Relaxed surfaces of LaMg3 (Fm-3m)

Miller indices refer to the conventional cell with roughly a = 7.5 Å. A slab's termination, or an adsorbate's site, needn't be the most stable one. Unless it was free, the lattice is the bulk crystal's, which may come from another functional.

A (110) slab (4 La and 12 Mg atoms), relaxed in RPBE:
16
Lattice="5.3698 0 0 0 7.594 0 0 0 23.6947" pbc="T T F"
Mg 2.685 1.967 7.496
Mg 2.685 5.627 7.496
La 0 0 7.949
Mg 0 3.797 8.026
La 2.685 3.797 10.247
Mg 2.685 0 10.409
Mg 0 1.859 10.678
Mg 0 5.735 10.678
Mg 2.685 1.938 13.017
Mg 2.685 5.656 13.017
Mg 0 3.797 13.286
La 0 0 13.447
Mg 2.685 0 15.668
La 2.685 3.797 15.746
Mg 0 1.83 16.199
Mg 0 5.764 16.199

A (110) slab with H added as an adsorbate (1 H, 8 La and 24 Mg atoms), relaxed in RPBE with the first 16 atoms held:
33
Lattice="5.3698 7.594 0 -5.3698 7.594 0 0 0 23.6947" pbc="T T F"
Mg -2.685 5.627 6.246
Mg 2.685 5.627 6.246
Mg -2.685 9.561 6.246
Mg 2.685 9.561 6.246
La 0 0 6.699
La 0 7.594 6.699
Mg 0 3.797 6.776
Mg 0 11.391 6.776
La -2.685 3.797 8.997
La 2.685 3.797 8.997
Mg -2.685 7.594 9.159
Mg 2.685 7.594 9.159
Mg 0 1.859 9.428
Mg 0 5.735 9.428
Mg 0 9.453 9.428
Mg 0 13.329 9.428
Mg -2.731 5.633 11.804
Mg 2.736 5.632 11.804
Mg -2.634 9.556 11.804
Mg 2.639 9.556 11.804
Mg 0.002 3.797 11.888
Mg 0.002 11.391 11.957
La 0.002 0.072 12.187
La 0.002 7.522 12.187
Mg -2.683 7.594 14.422
Mg 2.687 7.594 14.422
La -2.288 3.797 14.574
La 2.292 3.797 14.574
Mg 0.002 9.675 14.759
Mg 0.002 13.107 14.759
Mg 0.002 1.384 15.186
Mg 0.002 6.21 15.186
H 0.002 3.797 15.497

A (110) slab with H added as an adsorbate (1 H, 8 La and 24 Mg atoms), relaxed in RPBE with the first 16 atoms held:
33
Lattice="5.3698 7.594 0 -5.3698 7.594 0 0 0 23.6947" pbc="T T F"
Mg -2.685 5.627 6.246
Mg 2.685 5.627 6.246
Mg -2.685 9.561 6.246
Mg 2.685 9.561 6.246
La 0 0 6.699
La 0 7.594 6.699
Mg 0 3.797 6.776
Mg 0 11.391 6.776
La -2.685 3.797 8.997
La 2.685 3.797 8.997
Mg -2.685 7.594 9.159
Mg 2.685 7.594 9.159
Mg 0 1.859 9.428
Mg 0 5.735 9.428
Mg 0 9.453 9.428
Mg 0 13.329 9.428
Mg 2.659 5.646 11.751
Mg -2.696 5.679 11.762
Mg -2.701 9.528 11.787
Mg 2.685 9.568 11.818
Mg 0.001 3.809 12.024
Mg 0.005 11.408 12.04
La 5.341 7.587 12.125
La 0.006 7.594 12.205
Mg -2.682 7.486 14.45
Mg 2.727 7.544 14.408
La -2.732 3.928 14.547
La -2.611 11.404 14.5
Mg 0.013 1.903 14.797
Mg 0.075 5.74 14.919
Mg 0.031 9.388 14.949
Mg 0.049 13.453 15.01
H -3.401 5.888 15.657

A (110) slab (8 La and 24 Mg atoms), relaxed in RPBE with the first 16 atoms held:
32
Lattice="5.3698 7.594 0 -5.3698 7.594 0 0 0 23.6947" pbc="T T F"
Mg -2.685 5.627 6.246
Mg 2.685 5.627 6.246
Mg -2.685 9.561 6.246
Mg 2.685 9.561 6.246
La 0 0 6.699
La 0 7.594 6.699
Mg 0 3.797 6.776
Mg 0 11.391 6.776
La -2.685 3.797 8.997
La 2.685 3.797 8.997
Mg -2.685 7.594 9.159
Mg 2.685 7.594 9.159
Mg 0 1.859 9.428
Mg 0 5.735 9.428
Mg 0 9.453 9.428
Mg 0 13.329 9.428
Mg -2.688 5.656 11.764
Mg 2.688 5.656 11.764
Mg -2.681 9.533 11.764
Mg 2.681 9.533 11.764
Mg 0 3.796 12.032
Mg 0 11.392 12.029
La 0 0.006 12.19
La 0 7.59 12.191
Mg -2.686 7.596 14.402
Mg 2.686 7.596 14.402
La -2.673 3.797 14.494
La 2.673 3.797 14.494
Mg 0 1.83 14.936
Mg 0 5.767 14.939
Mg 0 9.439 14.921
Mg 0 13.342 14.917
